Relaxed point defects in Sr3CaO4 (Cmmm)

Each is one defect in a periodic cell, named by the atoms that it adds and removes. Nearby atoms may have rearranged, and its site needn't be the most stable one. Unless it was free, the lattice is the bulk crystal's, which may come from another functional.

One O vacancy (Ca6O23Sr18, charge +2), relaxed in r2SCAN:
47
Lattice="-3.5903 5.0728 7.174 -3.5903 -5.0728 7.174 7.1805 0 7.174" pbc="T T T"
Sr 0.018 0.013 3.58
Sr -1.667 -2.554 5.267
O -1.906 -0.027 5.418
O 1.868 0.008 5.371
Sr -1.753 2.548 5.365
O -0.058 -2.592 7.177
Sr -0.004 -0.009 7.169
Ca 3.592 0.007 7.174
Ca -3.587 0.248 7.17
O -3.588 2.518 7.168
O -0.011 2.591 7.169
O -1.766 -5.04 8.94
Sr 1.818 -2.53 8.932
O -1.897 -0.026 8.929
O 5.365 0.026 8.939
Sr 1.789 2.539 8.948
O 1.86 -0.002 8.976
Sr -1.764 2.55 8.988
Sr -1.676 -2.547 9.074
O -3.59 -2.491 10.693
Ca -3.567 -0.028 10.715
O -3.593 2.482 10.74
O 0.002 -2.579 10.757
O 3.591 -2.489 10.819
Sr 0.004 0.036 10.758
Ca 3.568 -0.025 10.798
O 3.598 2.483 10.769
O 0.003 2.6 10.755
Ca 0.001 5.043 10.756
Sr 1.68 -2.547 12.439
O -1.856 -0.001 12.535
Sr 1.769 2.547 12.522
O 1.767 -5.042 12.569
Sr -1.816 -2.529 12.58
O -5.361 0.025 12.573
O 1.901 -0.028 12.589
Sr -1.784 2.541 12.562
O 0.063 -2.592 14.335
Ca -3.589 0.007 14.337
Sr 0.005 -0.009 14.342
O 0.014 2.591 14.343
Sr 3.592 4.902 14.342
O -1.865 0.007 16.143
O 1.908 -0.029 16.093
Sr 1.756 2.549 16.147
Sr 1.67 -2.553 16.244
Sr -0.013 0.014 17.933

One O vacancy (Ca6O23Sr18, charge +1, atomic moments summing to 0.2 μB), relaxed in r2SCAN:
47
Lattice="-3.5903 5.0728 7.174 -3.5903 -5.0728 7.174 7.1805 0 7.174" pbc="T T T"
Sr 0.005 0.01 3.582
Sr -1.727 -2.546 5.316
O -1.878 -0.008 5.396
O 1.863 0.004 5.371
O 5.338 0.013 5.381
Sr -1.771 2.543 5.365
O -0.027 -2.588 7.173
Sr 0.002 -0.002 7.171
Ca 3.589 0.005 7.169
O -3.588 2.495 7.168
O -0.007 2.592 7.167
Sr -3.588 4.958 7.169
Sr 1.808 -2.533 8.944
O -1.875 -0.008 8.948
Sr -1.729 -2.543 9.025
O 1.861 -0.001 8.97
O 5.338 0.008 8.952
Sr -1.775 2.544 8.98
Sr 1.792 2.538 8.951
O -3.586 -2.484 10.729
Ca -3.58 -0.01 10.733
O 0.003 -2.582 10.755
O 3.589 -2.483 10.783
Sr 0.002 0.019 10.757
Ca 3.583 -0.011 10.778
O -3.593 2.488 10.754
O 3.597 2.488 10.758
O 0.002 2.596 10.755
Ca 0.002 5.058 10.755
Sr 1.733 -2.543 12.487
O -1.858 -0.001 12.542
Sr 1.779 2.544 12.531
Sr -1.804 -2.533 12.567
O -5.334 0.008 12.559
O 1.877 -0.007 12.565
Sr -1.788 2.538 12.56
O 0.031 -2.588 14.338
Ca -3.585 0.005 14.342
Sr 0 -0.002 14.343
Ca 3.591 0.163 14.343
O 0.012 2.591 14.344
O -5.334 0.013 16.131
O -1.86 0.004 16.142
O 1.88 -0.008 16.116
Sr 1.775 2.543 16.147
Sr 1.73 -2.546 16.195
Sr -0.003 0.01 17.931

One Sr vacancy (Ca6O24Sr17, charge -2), relaxed in r2SCAN:
47
Lattice="-3.5903 5.0728 7.174 -3.5903 -5.0728 7.174 7.1805 0 7.174" pbc="T T T"
Sr -0.017 -0.003 3.478
O 5.174 -0.001 5.273
Sr -1.823 -2.594 5.405
O -1.83 0.002 5.351
O 1.815 0.002 5.379
Sr -1.824 2.598 5.405
Sr -0.013 -0.006 7.145
O 0.012 -2.602 7.159
O -3.585 -2.291 7.166
Ca -3.588 -0.001 7.169
Ca 3.657 -0.003 7.187
O -3.588 2.29 7.167
O 0.012 2.594 7.158
Sr -1.828 -2.607 8.902
Sr -1.827 2.609 8.901
Sr 1.798 -2.543 8.979
O -1.825 0.001 8.962
O 1.826 0.002 8.95
Sr 1.8 2.547 8.977
O 5.136 0 9.108
O -3.579 -2.516 10.737
Ca -3.572 -0.005 10.71
O -3.58 2.509 10.733
O 0.004 -2.561 10.754
O 3.588 -2.517 10.77
Sr 0.003 -0.002 10.752
Ca 3.575 -0.004 10.8
O 3.585 2.508 10.772
O 0.005 2.557 10.753
O -5.132 0.002 12.403
Sr -1.792 -2.542 12.528
O 1.829 0.001 12.549
Sr -1.792 2.548 12.527
Sr 1.837 -2.609 12.604
O -1.818 0.002 12.556
Sr 1.833 2.609 12.606
O -0.004 -2.601 14.345
Ca -3.648 -0.004 14.32
O -0.005 2.595 14.348
Sr 0.017 -0.004 14.366
Sr 1.832 -2.594 16.101
O -1.811 0.001 16.132
Sr 1.831 2.598 16.101
O -5.165 0 16.237
O 1.834 0.004 16.159
Ca -3.588 -0.002 17.931
Sr 0.023 -0.004 18.03

One Ca vacancy (Ca5O24Sr18, charge -2), relaxed in r2SCAN:
47
Lattice="-3.5903 5.0728 7.174 -3.5903 -5.0728 7.174 7.1805 0 7.174" pbc="T T T"
O 1.667 0.001 2.015
Sr -0.051 -0.002 3.664
Sr -1.76 -2.606 5.427
O -1.921 0.001 5.397
O 1.887 0.002 5.389
O 5.322 0.001 5.433
Sr -1.758 2.607 5.426
O 0 -2.379 7.173
Ca -3.584 -0.001 7.178
Sr -0.001 0 7.172
Ca 3.581 -0.001 7.164
O 0 2.38 7.172
O -3.594 2.506 7.181
Sr -1.763 -2.594 8.948
Sr 1.761 -2.605 8.918
O 1.919 0 8.946
Sr -1.762 2.596 8.949
Sr 1.76 2.606 8.92
O -1.89 0.001 8.954
O 5.319 0.002 8.971
O 0.012 -2.61 10.744
Sr 0.05 0.001 10.678
O 0.011 2.611 10.746
O -3.603 -2.464 10.771
O 3.591 -2.456 10.759
Ca -3.557 -0.001 10.8
Ca 3.588 0.001 10.758
O -3.604 2.461 10.771
O 3.591 2.458 10.76
O -1.667 0.001 12.333
O -5.457 0 12.405
Sr 1.798 -2.541 12.54
O 1.86 0.001 12.547
Sr 1.798 2.543 12.54
Sr -1.829 -2.477 12.567
Sr -1.83 2.481 12.568
O 0.004 -2.568 14.334
Sr -0.089 -0.001 14.32
O 0.003 2.565 14.334
O 3.584 -2.505 14.356
Sr -7.09 0 14.377
Sr 1.788 -2.53 16.149
O 1.86 0.001 16.087
Sr 1.789 2.533 16.148
O -1.727 0.001 16.284
Ca -3.622 0 17.893
Sr -0.002 0.001 17.931

One Ca vacancy (Ca5O24Sr18, charge -1, atomic moments summing to 0.9 μB), relaxed in r2SCAN:
47
Lattice="-3.5903 5.0728 7.174 -3.5903 -5.0728 7.174 7.1805 0 7.174" pbc="T T T"
O 1.675 0 2.006
Ca 3.541 0 3.569
Sr -0.05 0.003 3.66
Sr -1.791 -2.574 5.398
O -1.913 0.003 5.402
O 1.88 -0.002 5.394
O 5.321 -0.002 5.423
Sr -1.79 2.575 5.4
O -3.587 -2.503 7.179
O -0.004 -2.353 7.168
Ca -3.589 0.004 7.182
Sr 0 0.002 7.171
Ca 3.584 0.002 7.163
O 0.004 2.355 7.175
O -3.585 2.511 7.18
Sr 1.789 -2.577 8.944
O -1.88 0.001 8.948
O 1.908 -0.004 8.944
Sr 1.791 2.571 8.946
Sr -1.788 -2.595 8.968
O 5.318 -0.002 8.969
Sr -1.784 2.592 8.971
O 0.012 -2.614 10.74
Sr 0.046 0.001 10.687
O 0.013 2.613 10.742
O -3.603 -2.456 10.777
O 3.588 -2.462 10.758
Ca -3.538 0.004 10.774
Ca 3.59 0.002 10.757
O -3.605 2.463 10.774
O 3.591 2.465 10.76
O -1.677 -0.002 12.339
O -5.463 0.005 12.397
Sr -1.803 -2.48 12.548
Sr 1.796 -2.547 12.549
O 1.864 -0.001 12.546
Sr -1.806 2.478 12.546
Sr 1.797 2.543 12.551
O -0.004 -2.566 14.339
Sr -0.058 0.001 14.302
O -0.007 2.568 14.338
Sr -7.119 0.005 14.387
Sr 1.793 -2.529 16.142
O 1.857 -0.002 16.098
Sr 1.79 2.524 16.14
O -1.718 -0.006 16.291
Sr -0.003 0.002 17.934

One interstitial O atom (Ca6O25Sr18, charge -2), relaxed in r2SCAN:
49
Lattice="-3.5903 5.0728 7.174 -3.5903 -5.0728 7.174 7.1805 0 7.174" pbc="T T T"
Sr 0.047 0.004 3.596
Sr -1.782 -2.52 5.381
O -1.718 0.018 5.377
O 1.871 0.043 5.388
Sr -1.799 2.551 5.369
O -0.018 -2.555 7.207
O -3.559 -2.508 7.193
Ca -3.527 0.019 7.162
Sr 0.038 0.014 7.156
Sr 7.135 0.002 7.156
Ca 3.594 0.051 7.163
O -3.576 2.503 7.163
O -0.032 2.551 7.179
O -1.795 -5.022 8.939
O -1.87 0.022 8.948
Sr -1.805 -2.514 8.974
Sr 1.811 -2.477 8.972
O 5.384 0.048 8.986
O 1.888 0.088 8.958
Sr -1.802 2.566 8.966
Sr 1.788 2.597 8.951
O 0.002 2.885 10.533
O -3.618 -2.507 10.726
O 3.628 -2.519 10.746
Sr 0.011 -0.013 10.655
Ca 3.657 0.026 10.735
O 3.616 2.518 10.718
Ca -0.002 -5.021 10.763
O -0.009 -2.544 10.776
Ca -3.647 0.016 10.766
O -3.599 2.501 10.756
O 1.722 -5.03 12.539
Sr -1.829 -2.482 12.55
Sr 1.83 -2.481 12.546
O 2.356 -0.142 12.536
O -5.462 0.02 12.545
O 0.001 1.046 12.544
Sr 1.75 2.48 12.537
O -2.357 -0.145 12.572
Sr -1.749 2.478 12.553
O 0.011 -2.544 14.317
Ca -3.659 0.025 14.365
Sr -0.001 -0.009 14.44
O 0.004 2.878 14.553
Sr 1.807 -2.516 16.119
O -1.884 0.089 16.136
Sr 1.807 2.563 16.128
O 1.878 0.021 16.151
Sr -0.038 0.015 17.937

One interstitial O atom (Ca6O25Sr18, charge -1, atomic moments summing to 0.9 μB), loosely relaxed in r2SCAN:
49
Lattice="-3.5903 5.0728 7.174 -3.5903 -5.0728 7.174 7.1805 0 7.174" pbc="T T T"
Sr 0.052 0.026 3.592
Sr -1.776 -2.511 5.372
O -1.748 0.028 5.367
O 5.3 0.039 5.375
O 1.892 0.064 5.37
Sr -1.81 2.566 5.376
Sr 0.057 0.03 7.101
O -3.579 -2.475 7.172
O -0.001 -2.536 7.189
Ca -3.527 0.036 7.152
Ca 3.608 0.042 7.153
Sr 7.13 0.009 7.152
O -0.003 2.595 7.164
O -1.771 -5.025 8.939
Sr -1.809 -2.517 8.946
Sr 1.826 -2.5 8.949
O -1.867 0.032 8.912
O 1.931 0.063 8.918
O 5.375 0.051 8.991
Sr -1.795 2.58 8.951
Sr 1.791 2.577 8.967
Sr 0.038 -0.041 10.487
O 0.003 2.787 10.617
O 0.001 -2.539 10.737
Ca -3.647 0.04 10.727
Ca 3.663 0.036 10.747
O 3.593 2.531 10.745
Ca 0.008 -5.031 10.774
O -3.585 -2.461 10.753
O 3.61 -2.491 10.755
O -3.575 2.524 10.754
Sr -1.776 -2.436 12.548
Sr 1.809 -2.437 12.546
O 2.259 -0.024 12.531
O -0.218 0.673 12.545
Sr 1.675 2.414 12.549
Sr -1.739 2.493 12.549
O -5.409 0.029 12.561
O -2.31 -0.015 12.57
O 3.581 2.515 14.333
O 0.022 -2.536 14.357
Ca -3.665 0.039 14.392
O 0.029 2.786 14.476
Sr 0.03 -0.038 14.605
Sr 1.813 2.586 16.148
Sr 1.822 -2.523 16.154
O 1.903 0.033 16.19
O -1.893 0.059 16.163
Sr -0.048 0.014 18.005

One interstitial Sr atom (Ca6O24Sr19, charge +2), loosely relaxed in r2SCAN:
49
Lattice="-3.5903 5.0728 7.174 -3.5903 -5.0728 7.174 7.1805 0 7.174" pbc="T T T"
Sr -0.024 -0.012 3.582
Sr -1.874 -2.56 5.375
O -1.887 -0.025 5.406
O 1.615 0.041 5.411
Sr -1.716 2.513 5.376
O -0.049 -2.635 7.197
Ca -3.552 -0.058 7.222
Sr -0.051 0.005 7.202
O -3.532 2.447 7.191
O 0.002 2.592 7.199
Ca 3.578 0.306 7.744
Sr -1.846 -2.487 8.92
Sr 1.847 -2.459 8.91
O -1.877 -0.004 8.994
O 5.325 0.004 9.037
Sr -1.813 2.513 8.974
Sr 1.746 2.616 9.013
O 1.844 0.052 9.066
Ca 0.015 -4.767 10.182
O 0.007 -2.591 10.694
O 3.59 -2.48 10.726
Ca -3.623 -0.057 10.702
O -3.645 2.447 10.737
O 3.641 2.437 10.726
O -3.568 -2.49 10.756
Sr -0.009 -0.021 10.778
O -0.015 2.582 10.784
Ca 3.644 -0.088 10.868
Sr 1.796 -2.56 12.543
O -1.898 -0.073 12.533
O -5.287 -0.025 12.521
Sr 2.154 2.26 12.55
Sr -1.792 -2.56 12.559
O 1.9 -0.073 12.566
Sr -2.147 2.26 12.551
Sr 0.002 4.04 12.55
Ca -3.639 -0.087 14.233
O 3.573 -2.491 14.345
Sr -7.155 -0.014 14.342
Sr 0.01 -0.02 14.323
O 0.019 2.582 14.316
O -0.003 -2.591 14.406
O -1.84 0.052 16.036
O -5.323 0.005 16.063
O 1.882 -0.004 16.103
Sr 1.816 2.513 16.126
Sr 1.85 -2.489 16.179
Sr 0.058 0.005 17.899
O -1.612 0.041 19.686

One interstitial Ca atom (Ca7O24Sr18, charge +2), relaxed in r2SCAN:
49
Lattice="-3.5903 5.0728 7.174 -3.5903 -5.0728 7.174 7.1805 0 7.174" pbc="T T T"
Sr 0 -0.044 3.582
Sr -1.873 -2.582 5.368
O -1.862 -0.047 5.395
O 1.772 -0.029 5.394
Sr -1.717 2.493 5.383
O -0.044 -2.649 7.177
Ca -3.548 -0.088 7.214
Sr -0.02 -0.027 7.185
O -3.536 2.422 7.195
O 0.016 2.552 7.196
Sr -3.585 5.028 7.164
Ca 3.591 0.255 7.644
Sr -1.835 -2.517 8.918
Sr 1.838 -2.492 8.903
O -1.864 -0.025 8.98
O 1.863 0.03 9.04
O 5.323 -0.019 9.026
Sr -1.804 2.494 8.973
Sr 1.758 2.581 9.017
Ca 0.001 -4.818 10.277
O 0.012 -2.598 10.689
O 3.579 -2.518 10.726
Ca -3.627 -0.088 10.708
O -3.642 2.422 10.73
O 3.637 2.426 10.746
O -3.566 -2.528 10.759
Ca 3.644 -0.102 10.841
Sr -0.005 -0.043 10.766
O -0.008 2.601 10.826
Sr 1.79 -2.588 12.543
O -1.893 -0.098 12.534
O -5.315 -0.047 12.528
Sr -2.121 2.246 12.537
Ca 0.001 3.921 12.546
O 1.82 5.043 12.529
Sr -1.785 -2.588 12.551
O 1.896 -0.098 12.563
Sr 2.126 2.246 12.561
O 3.568 -2.528 14.338
Ca -3.64 -0.106 14.255
Sr 0.006 -0.04 14.332
O 0.014 2.605 14.269
O -0.006 -2.597 14.406
O -5.32 -0.016 16.068
O -1.859 0.029 16.057
O 1.868 -0.028 16.117
Sr 1.808 2.489 16.125
Sr 1.838 -2.521 16.18
Sr 0.025 -0.025 17.914

O in place of one Sr atom (Ca6O25Sr17, charge -2), loosely relaxed in r2SCAN:
48
Lattice="-3.5903 5.0728 7.174 -3.5903 -5.0728 7.174 7.1805 0 7.174" pbc="T T T"
Sr -0.059 0.002 3.439
Ca 3.671 0.005 3.689
O -1.845 0.002 5.295
O 5.193 -0.003 5.317
Sr -1.863 -2.594 5.378
O 1.811 0.003 5.368
Sr -1.858 2.597 5.37
O -0.029 -2.62 7.128
Sr -0.045 0.003 7.114
O -0.038 2.624 7.131
Ca 3.612 0.002 7.198
O -2.498 -5.065 8.255
Sr -1.876 -2.605 8.847
O -1.847 0.002 8.93
O 1.768 0 8.925
Sr -1.876 2.604 8.851
Sr 1.755 -2.555 8.967
Sr 1.754 2.552 8.953
O 5.053 0.002 9.096
Ca -3.596 -0.002 10.646
O -3.594 -2.527 10.694
O 3.562 -2.508 10.746
Sr -0.027 0.002 10.727
O -3.6 2.526 10.694
O 3.556 2.52 10.744
O -0.021 -2.562 10.757
Ca 3.527 0.004 10.776
O -0.014 2.565 10.754
O -5.127 0.002 12.313
Sr -1.821 -2.544 12.512
O -1.867 0.007 12.535
O 1.786 0 12.519
Sr -1.818 2.555 12.503
Sr 1.815 -2.595 12.59
Sr 1.813 2.591 12.597
Ca -3.701 0.002 14.218
O -0.036 -2.594 14.332
O 3.556 -2.25 14.297
Sr -0.021 0.001 14.342
Ca 3.553 0.002 14.303
O 3.56 2.257 14.299
O -0.043 2.596 14.332
Sr 1.81 -2.612 16.064
O 1.811 0.004 16.124
Sr 1.801 2.615 16.062
O -1.795 -0.002 16.152
O -4.949 -0.005 16.393
Sr 0.02 0.009 18.003

O in place of one Sr atom (Ca6O25Sr17, charge -4), loosely relaxed in r2SCAN:
48
Lattice="-3.5903 5.0728 7.174 -3.5903 -5.0728 7.174 7.1805 0 7.174" pbc="T T T"
O 0.082 0.055 1.584
Sr -0.103 -0.001 3.798
O 1.854 0.002 5.337
O 5.254 0.004 5.3
Sr -1.858 -2.623 5.374
O -1.975 0.007 5.377
Sr -1.847 2.627 5.367
O 0.014 -2.566 7.057
Ca 3.46 -0.009 7.136
O 0.013 2.576 7.067
Ca -3.586 0.008 7.23
Sr -0.159 0.004 7.207
Sr -1.951 -3.02 8.807
Sr -1.976 3.059 8.794
Sr 1.766 -2.576 8.942
O -1.888 -0.005 8.936
O 1.6 0.003 8.884
Sr 1.784 2.579 8.944
O 4.54 -0.03 9.048
Ca -3.575 -0.002 10.578
Sr -0.084 0.002 10.68
O 0.017 -2.584 10.762
O -3.596 -2.505 10.769
O 3.561 -2.515 10.766
O -3.59 2.529 10.77
O 3.564 2.496 10.769
O 0.018 2.593 10.752
Ca 3.426 0 10.878
O -5.072 0.005 12.364
Sr -1.781 -2.527 12.477
O -1.75 0.001 12.518
O 1.747 0.005 12.497
Sr -1.771 2.529 12.476
Sr 1.832 -2.609 12.582
Sr 1.824 2.618 12.582
Ca -3.468 0.001 14.11
O 3.581 -2.258 14.246
O 3.581 2.281 14.245
O -0.019 -2.616 14.296
O -0.023 2.597 14.3
Sr 0.145 -0.01 14.377
Sr 1.952 -2.978 16.003
Sr 1.923 2.898 16.029
O -4.378 0.008 16.057
O -1.512 -0.001 16.143
O 1.91 0.046 16.133
Ca -3.454 -0.003 17.981
Sr 0.121 -0.007 17.954

O in place of one Sr atom (Ca6O25Sr17, charge -1, atomic moments summing to 0.9 μB), loosely relaxed in r2SCAN:
48
Lattice="-3.5903 5.0728 7.174 -3.5903 -5.0728 7.174 7.1805 0 7.174" pbc="T T T"
O 0.907 0.022 1.258
Sr -0.138 0.006 3.568
Ca 3.642 0.003 3.649
O -1.87 -0.005 5.339
O 1.805 0 5.327
O 5.163 -0.003 5.259
Sr -1.844 -2.613 5.376
Sr -1.848 2.61 5.377
O -0.023 -2.611 7.127
Sr -0.04 0.004 7.138
O -0.022 2.618 7.123
Ca 3.614 0.005 7.179
Sr -1.873 -2.567 8.872
O -1.849 0.002 8.937
O 1.799 -0.001 8.929
Sr -1.874 2.574 8.862
Sr 1.772 -2.554 8.952
Sr 1.767 2.55 8.953
O 5.073 0 9.109
O -0.027 -2.579 10.726
O -3.597 -2.517 10.713
Ca -3.595 0.004 10.654
Sr -0.02 0.005 10.731
O -3.594 2.526 10.709
O 3.562 2.516 10.749
O -0.031 2.59 10.727
O 3.56 -2.51 10.752
Ca 3.514 0.003 10.789
O -5.12 -0.002 12.35
Sr -1.803 -2.553 12.499
O -1.833 0 12.53
O 1.808 -0.003 12.515
Sr -1.806 2.552 12.5
Sr 1.8 -2.601 12.574
Sr 1.804 2.597 12.576
Ca -3.564 0.004 14.164
O -0.022 -2.599 14.328
O 3.563 -2.243 14.301
Sr 0.018 0.005 14.347
Ca 3.563 0.002 14.298
O 3.557 2.239 14.3
O -0.022 2.609 14.325
Sr 1.808 -2.61 16.088
O -1.855 -0.003 16.106
O 1.833 -0.001 16.124
Sr 1.804 2.604 16.087
O -4.972 0.004 16.221
Sr 0.02 0.005 17.987

O in place of one Sr atom (Ca6O25Sr17, charge -3, atomic moments summing to 0.9 μB), loosely relaxed in r2SCAN:
48
Lattice="-3.5903 5.0728 7.174 -3.5903 -5.0728 7.174 7.1805 0 7.174" pbc="T T T"
O 0.143 0.013 1.362
Sr -0.055 0.001 3.667
O -1.888 0.002 5.346
O 5.196 0 5.261
Sr -1.845 -2.618 5.371
O 1.829 -0.002 5.377
Sr -1.846 2.619 5.371
O 0.001 -2.587 7.109
O -0.001 2.597 7.108
Ca -3.586 0.002 7.18
Sr -0.083 0.007 7.183
Ca 3.568 0.004 7.156
Sr -1.923 -2.802 8.827
Sr -1.921 2.801 8.83
Sr 1.786 -2.556 8.949
O -1.866 0.002 8.93
O 1.714 -0.003 8.92
Sr 1.781 2.547 8.949
O 4.821 0.001 9.085
Ca -3.583 0.002 10.62
O -0.003 -2.569 10.735
O 3.575 -2.512 10.748
Sr -0.061 0.008 10.706
O 3.576 2.517 10.745
O -0.001 2.579 10.737
O -3.582 -2.506 10.753
Ca 3.498 0.004 10.835
O -3.584 2.514 10.752
O -5.083 0.001 12.353
Sr -1.782 -2.534 12.504
O 1.774 0 12.495
Sr -1.782 2.528 12.501
Sr 1.829 -2.609 12.57
O -1.791 -0.002 12.551
Sr 1.83 2.607 12.57
O 3.576 -2.235 14.25
Ca -3.554 0.004 14.222
O -0.002 -2.604 14.324
O 3.576 2.242 14.254
O -0.002 2.613 14.321
Sr 0.086 0.006 14.358
Sr 1.903 -2.761 16.04
Sr 1.895 2.757 16.043
O -4.746 0.001 16.147
O -1.676 -0.004 16.123
O 1.873 0.002 16.134
Ca -3.509 0.003 17.945
Sr 0.075 0.004 17.964

O in place of one Ca atom (Ca5O25Sr18, charge +2), loosely relaxed in r2SCAN:
48
Lattice="-3.5903 5.0728 7.174 -3.5903 -5.0728 7.174 7.1805 0 7.174" pbc="T T T"
Sr -0.124 -0.003 3.705
O 1.863 0 5.297
O -1.872 0 5.381
O 5.293 0.001 5.416
Sr -1.807 2.488 5.449
Sr -1.807 -2.48 5.454
O -0.007 -2.316 7.183
Sr 0.038 -0.008 7.206
Ca 3.509 -0.001 7.194
Sr 6.889 0.009 7.207
O -0.002 2.299 7.175
Sr -1.797 -2.485 8.929
O -1.88 0.009 8.948
Sr -1.789 2.512 8.927
Sr 1.766 -2.618 8.957
O 1.902 0 8.977
O 5.303 0.001 9.04
Sr 1.779 2.611 8.966
O -0.021 -2.654 10.721
Ca -3.46 0.006 10.683
Sr 0.076 0.004 10.71
O -0.02 2.652 10.72
O -3.599 -2.498 10.769
O 3.602 -2.496 10.83
Ca 3.561 0 10.771
O -3.596 2.495 10.765
O 3.598 2.491 10.829
O -1.695 -0.002 12.31
Sr -1.816 -2.496 12.546
Sr 1.761 -2.494 12.564
O 1.848 0.003 12.586
Sr -1.825 2.496 12.553
Sr 1.763 2.496 12.569
O -5.306 0.007 12.911
O -4.487 -0.328 14.111
O -0.026 -2.592 14.363
O 3.551 -2.496 14.37
Sr -0.116 -0.001 14.353
Ca 3.544 0.001 14.358
O 3.565 2.519 14.369
O -0.026 2.59 14.361
O -5.118 0.05 15.325
Sr 1.766 -2.507 16.185
O 1.888 0.001 16.217
Sr 1.764 2.509 16.183
O -1.644 -0.007 16.411
Sr 0.042 -0.001 17.995
Ca -3.444 -0.002 18.058

O in place of one Ca atom (Ca5O25Sr18, charge -2), loosely relaxed in r2SCAN:
48
Lattice="-3.5903 5.0728 7.174 -3.5903 -5.0728 7.174 7.1805 0 7.174" pbc="T T T"
O 1.633 0.054 2.053
Sr -0.062 0.044 3.685
Sr -1.77 -2.585 5.408
O -1.92 0.025 5.405
O 1.883 0.018 5.4
O 5.318 0.037 5.444
Sr -1.762 2.67 5.421
Sr -3.492 -5.03 7.204
O -3.591 -2.47 7.184
O -0.001 -2.424 7.171
Sr -0.001 -0.125 7.172
Ca -3.579 0.036 7.173
Ca 3.577 0.035 7.167
O -0.007 2.092 7.169
O -3.577 2.551 7.177
Sr 1.77 -2.581 8.932
O -1.886 0.018 8.941
O 1.922 0.025 8.94
Sr -1.765 2.65 8.95
Sr 1.759 2.666 8.92
Sr -1.776 -2.574 8.966
O 5.315 0.039 8.979
Ca -0.034 -5.032 10.713
Sr 0.061 0.042 10.655
O 0.018 2.655 10.725
O 0.001 -2.569 10.756
O -3.616 -2.416 10.787
O 3.589 -2.41 10.758
Ca -3.544 0.044 10.805
Ca 3.592 0.032 10.76
O -3.594 2.505 10.756
O 3.591 2.499 10.758
O -1.631 0.056 12.291
O -5.475 0.062 12.374
Sr 1.798 -2.506 12.549
O 1.863 0.04 12.54
Sr -1.819 2.501 12.549
Sr 1.799 2.582 12.543
Sr -1.832 -2.426 12.562
O -0.019 -2.526 14.334
Sr -0.103 0.038 14.321
O -0.002 2.599 14.328
O -3.56 -1.507 14.352
Sr 1.783 -2.49 16.137
O 1.867 0.037 16.076
Sr 1.786 2.566 16.138
O -1.711 0.066 16.318
Sr -0.003 0.036 17.927

O in place of one Ca atom (Ca5O25Sr18, charge -4), loosely relaxed in r2SCAN:
48
Lattice="-3.5903 5.0728 7.174 -3.5903 -5.0728 7.174 7.1805 0 7.174" pbc="T T T"
O 1.746 0.007 2.535
Ca 3.57 -0.005 3.74
Sr -0.155 0.001 3.816
O -1.964 -0.02 5.45
Sr -1.648 -3.107 5.54
O 1.948 -0.007 5.547
O 5.279 -0.004 5.502
Sr -1.643 3.088 5.525
O 0.124 -2.381 7.14
Ca -3.519 -0.005 7.141
Sr -0.067 -0.002 7.133
O 0.122 2.373 7.145
Ca 3.518 -0.004 7.273
Sr 6.844 -0.001 7.413
Sr -1.684 -2.897 8.808
O -1.79 -0.029 8.849
Sr -1.681 2.92 8.799
Sr 1.778 -2.591 8.932
Sr 1.785 2.582 8.933
O 1.925 -0.006 8.979
O 5.218 -0.007 9.188
Ca -3.249 0.004 10.587
Sr 0.08 -0.003 10.615
O -3.488 -2.491 10.747
O -3.484 2.493 10.75
O 0.068 -2.618 10.766
O 3.534 -2.515 10.823
O 3.536 2.509 10.826
O 0.069 2.611 10.757
Ca 3.625 -0.009 10.858
O -5.22 0.001 11.351
O -1.621 -0.006 12.28
Sr -1.784 -2.529 12.529
O 1.84 -0.006 12.461
Sr -1.773 2.516 12.524
Sr 1.82 -2.482 12.623
Sr 1.818 2.473 12.622
O -5.358 -0.023 14.103
Sr -0.117 -0.004 14.29
O 0.016 -2.59 14.383
O 3.525 -2.529 14.417
O 3.526 2.514 14.416
O 0.016 2.582 14.388
O 1.83 -0.009 15.691
O -1.738 -0.003 16.221
Sr 1.801 -2.356 16.31
Sr 1.81 2.336 16.313
Sr -0.217 -0.005 17.997

O in place of one Ca atom (Ca5O25Sr18, charge +1, atomic moments summing to 0.9 μB), loosely relaxed in r2SCAN:
48
Lattice="-3.5903 5.0728 7.174 -3.5903 -5.0728 7.174 7.1805 0 7.174" pbc="T T T"
Sr -0.121 0.001 3.704
O 1.866 0.002 5.294
Sr -1.808 -2.491 5.445
O -1.86 0.002 5.383
O 5.282 0.003 5.405
Sr -1.816 2.501 5.443
O 0.003 -2.297 7.181
Sr 0.059 -0.009 7.198
Ca 3.492 0 7.193
Sr 6.882 0.009 7.198
O 0.012 2.287 7.179
Sr -1.788 -2.5 8.925
O -1.879 0.009 8.947
Sr -1.795 2.525 8.924
Sr 1.784 -2.614 8.97
O 1.918 0.002 8.971
O 5.307 0.001 9.036
Sr 1.808 2.606 8.988
O -0.021 -2.652 10.723
Ca -3.436 0.006 10.693
Sr 0.073 0.006 10.701
O -0.023 2.654 10.717
O -3.589 -2.502 10.761
O 3.609 -2.494 10.827
Ca 3.575 -0.001 10.763
O -3.586 2.497 10.757
O 3.607 2.49 10.826
O -1.692 -0.004 12.316
Sr -1.789 -2.493 12.531
Sr -1.803 2.491 12.548
Sr 1.766 -2.492 12.562
O 1.856 0.004 12.574
Sr 1.762 2.499 12.566
O -5.377 0 12.921
O -4.553 -0.329 14.158
Sr -0.123 -0.001 14.34
O -0.023 -2.583 14.355
O 3.554 -2.486 14.367
Ca 3.539 0.004 14.361
O 3.557 2.506 14.366
O -0.023 2.581 14.357
O -5.207 0.027 15.413
Sr 1.76 -2.499 16.177
O 1.901 0.001 16.221
Sr 1.757 2.503 16.178
O -1.633 -0.006 16.398
Ca -3.437 -0.001 18.041
Sr 0.044 0.003 17.997
